Relaxed structures: P-31c Ti6O(0001) on Pm-3m Ni3Si(111)

1 cell of Ti6O(0001) on 1 of Ni3Si(111), with [2-1-10] along [10-1]; the film is strained by −4.1% and −4.1% in the plane and +2.1% along its normal. The learned potential PET-MAD placed the film on the substrate, for up to three pairs of terminations. DFT then relaxed up to 6 Å on each side of the interface, with the rest of the substrate held and the rest of the film rigid, and the same atoms of each slab alone.

The interface (18 Ni, 3 O, 6 Si and 18 Ti atoms), relaxed in r2SCAN+rVV10:
45
Lattice="4.8902 0 0 -2.4451 4.235 0 0 0 38.4" pbc="T T F"
Ni 0.002 1.432 6.706
Si 2.444 1.417 6.715
Ni -1.203 3.525 6.712
Ni 1.215 3.525 6.705
Ni 1.216 0.71 8.69
Ni 3.663 0.707 8.685
Si 0.004 2.826 8.651
Ni 2.444 2.828 8.689
Si 0.001 0.002 10.671
Ni -1.222 2.117 10.661
Ni 1.22 2.121 10.663
Ni -0.002 4.234 10.661
Si 2.442 1.415 12.639
Ni -0.053 1.42 12.663
Ni 1.243 3.487 12.663
Ni -1.198 3.577 12.661
Ni 3.608 0.621 14.648
Ni 2.547 2.821 14.649
Ni 1.167 0.801 14.651
Si -0.004 2.829 14.682
Si 0 0.004 16.591
Ni 2.272 0.01 16.7
Ni -1.134 1.969 16.702
Ni 1.315 2.273 16.701
Ti 0.769 1.386 18.835
Ti -1.657 2.875 18.834
Ti 0.861 4.233 18.839
Ti 2.414 1.417 21.099
Ti -0.025 2.836 21.105
Ti 4.881 0.014 21.164
O 1.633 0.012 22.394
Ti 3.253 0.009 23.66
Ti 0.829 1.426 23.664
Ti -1.623 2.843 23.667
Ti 0 0.025 25.955
Ti 2.455 1.426 25.957
Ti -0.001 2.833 25.954
O -0.814 1.429 27.211
Ti 3.268 0.017 28.452
Ti 0.81 1.417 28.452
Ti -1.628 2.83 28.455
Ti 0.022 0.011 30.733
Ti 2.429 1.404 30.725
Ti -0.009 2.852 30.718
O 1.633 0.004 31.772

The strained slab of P-31c Ti6O(0001) alone (3 O and 18 Ti atoms), relaxed in r2SCAN+rVV10:
21
Lattice="4.8902 0 0 -2.4451 4.235 0 0 0 25.92" pbc="T T F"
Ti 3.256 0.015 6.53
Ti 0.798 1.437 6.519
Ti 3.234 2.819 6.488
Ti 0.02 0.014 8.74
Ti 2.427 1.428 8.747
Ti -0.027 2.85 8.742
O 1.63 0.023 10.022
Ti 3.252 0.02 11.287
Ti 0.819 1.433 11.287
Ti -1.629 2.856 11.289
Ti -0.01 0.03 13.584
Ti 2.445 1.432 13.585
Ti -0.011 2.839 13.582
O -0.825 1.435 14.839
Ti 3.257 0.022 16.08
Ti 0.8 1.422 16.08
Ti 3.252 2.836 16.084
Ti -0.019 2.858 18.346
Ti 0.012 0.016 18.361
Ti 2.419 1.409 18.354
O 1.623 0.009 19.401
